Relaxed surfaces of Ti3Al (P63/mmc)

Miller indices refer to the conventional cell with roughly a = 5.7 Å, c = 4.6 Å. A slab's termination, or an adsorbate's site, needn't be the most stable one. Unless it was free, the lattice is the bulk crystal's, which may come from another functional.

A (0001) slab (6 Al and 18 Ti atoms), relaxed in r2SCAN:
24
Lattice="5.7469 0 0 -2.8734 4.9769 0 0 0 26.2771" pbc="T T F"
Al 0 3.318 7.293
Ti 1.492 0.862 7.441
Ti 4.254 0.862 7.441
Ti 2.873 3.254 7.441
Ti 0 1.691 9.617
Ti -1.409 4.132 9.617
Ti 1.409 4.132 9.617
Al 2.873 1.659 9.697
Ti 1.465 0.846 12.007
Ti 4.281 0.846 12.007
Al 0 3.318 11.966
Ti 2.873 3.285 12.007
Ti 0 1.692 14.27
Al 2.873 1.659 14.311
Ti -1.408 4.131 14.27
Ti 1.408 4.131 14.27
Al 0 3.318 16.58
Ti 1.464 0.845 16.661
Ti 4.283 0.845 16.661
Ti 2.873 3.286 16.661
Ti 0 1.723 18.836
Ti -1.381 4.115 18.836
Ti 1.381 4.115 18.836
Al 2.873 1.659 18.984

A (20-21) slab (10 Al and 30 Ti atoms), relaxed in r2SCAN:
40
Lattice="5.7469 0 0 2.8734 10.5142 0 0 0 23.8644" pbc="T T F"
Ti 5.747 4.298 7.436
Al 2.873 4.404 7.387
Ti 4.311 9.617 7.441
Ti 7.183 9.617 7.441
Al 5.747 1.473 7.738
Ti 2.873 1.509 7.771
Ti 4.359 6.71 7.808
Ti 7.135 6.71 7.808
Ti 1.398 3.169 9.509
Ti 4.349 3.169 9.509
Al 2.873 8.412 9.53
Ti 5.747 8.406 9.586
Ti 1.406 0.299 9.942
Ti 4.341 0.299 9.942
Ti 2.873 5.621 9.899
Al 5.747 5.579 9.93
Al 5.747 1.961 11.734
Ti 4.335 7.231 11.729
Ti 7.159 7.231 11.729
Ti 2.873 1.926 11.756
Ti 1.412 4.374 12.135
Ti 4.335 4.374 12.135
Al 5.747 9.644 12.13
Ti 2.873 9.679 12.108
Ti 1.468 0.792 13.922
Ti 4.279 0.792 13.922
Al 5.747 6.026 13.935
Ti 2.873 5.984 13.965
Al 2.873 3.194 14.334
Ti 5.747 3.199 14.278
Ti 4.349 8.436 14.355
Ti 7.145 8.436 14.355
Ti 1.388 4.895 16.056
Ti 4.359 4.895 16.056
Ti 2.873 10.096 16.094
Al 5.747 10.133 16.126
Ti 1.436 1.988 16.423
Ti 4.311 1.988 16.423
Ti 5.747 7.308 16.429
Al 2.873 7.201 16.477

A (10-10) slab (6 Al and 18 Ti atoms), relaxed in r2SCAN:
24
Lattice="4.6309 0 0 0 5.7469 0 0 0 27.9367" pbc="T T F"
Ti 3.473 1.353 7.436
Ti 3.473 4.394 7.436
Al 1.158 2.873 8.068
Ti 1.158 0 8.266
Ti 3.473 2.873 9.712
Al 3.473 0 9.841
Ti 1.158 1.411 10.626
Ti 1.158 4.336 10.626
Ti 3.473 1.425 12.326
Ti 3.473 4.322 12.326
Al 1.158 0 13.13
Ti 1.158 2.873 13.182
Ti 3.473 0 14.754
Al 3.473 2.873 14.807
Ti 1.158 1.448 15.611
Ti 1.158 4.299 15.611
Ti 3.473 1.463 17.311
Ti 3.473 4.284 17.311
Al 1.158 2.873 18.096
Ti 1.158 0 18.224
Ti 3.473 2.873 19.671
Al 3.473 0 19.869
Ti 1.158 1.52 20.5
Ti 1.158 4.227 20.5

A (30-31) slab (14 Al and 42 Ti atoms), relaxed in r2SCAN:
56
Lattice="5.7469 0 0 2.8734 14.7571 0 0 0 24.8516" pbc="T T F"
Ti 5.747 0.549 7.437
Al 2.873 0.634 7.388
Ti 1.36 2.947 7.486
Ti 4.387 2.947 7.486
Al 2.873 12.551 8.148
Ti 4.31 10.162 8.186
Ti 7.184 10.162 8.186
Ti 5.747 12.594 8.183
Al 2.873 4.934 8.834
Ti 4.356 7.339 8.939
Ti 7.138 7.339 8.939
Ti 5.747 4.852 9.032
Al 5.747 2.147 9.744
Ti 2.873 2.243 9.683
Ti 4.275 14.486 9.65
Ti 7.218 14.486 9.65
Al 2.873 9.259 10.421
Ti 5.747 9.269 10.475
Ti 4.277 11.701 10.494
Ti 7.217 11.701 10.494
Ti 2.873 6.529 11.137
Al 5.747 6.534 11.231
Ti 1.407 4.055 11.266
Ti 4.339 4.055 11.266
Al 2.873 13.616 12.028
Ti 1.426 1.301 12.09
Ti 4.321 1.301 12.09
Ti 5.747 13.583 12.059
Ti 4.321 8.421 12.762
Ti 7.173 8.421 12.762
Ti 2.873 10.896 12.793
Al 5.747 10.863 12.824
Al 5.747 3.187 13.621
Ti 1.407 5.667 13.585
Ti 4.339 5.667 13.585
Ti 2.873 3.193 13.715
Al 2.873 0.463 14.431
Ti 5.747 0.452 14.377
Ti 4.343 12.777 14.358
Ti 7.15 12.777 14.358
Al 5.747 7.574 15.108
Ti 2.873 7.479 15.169
Ti 4.345 9.993 15.201
Ti 7.149 9.993 15.201
Ti 5.747 4.87 15.819
Ti 1.391 2.383 15.913
Ti 4.356 2.383 15.913
Al 2.873 4.787 16.017
Ti 2.873 11.885 16.668
Al 5.747 11.928 16.704
Ti 4.311 14.317 16.665
Ti 7.183 14.317 16.665
Ti 1.36 6.774 17.365
Ti 4.387 6.774 17.365
Ti 5.747 9.173 17.414
Al 2.873 9.087 17.464
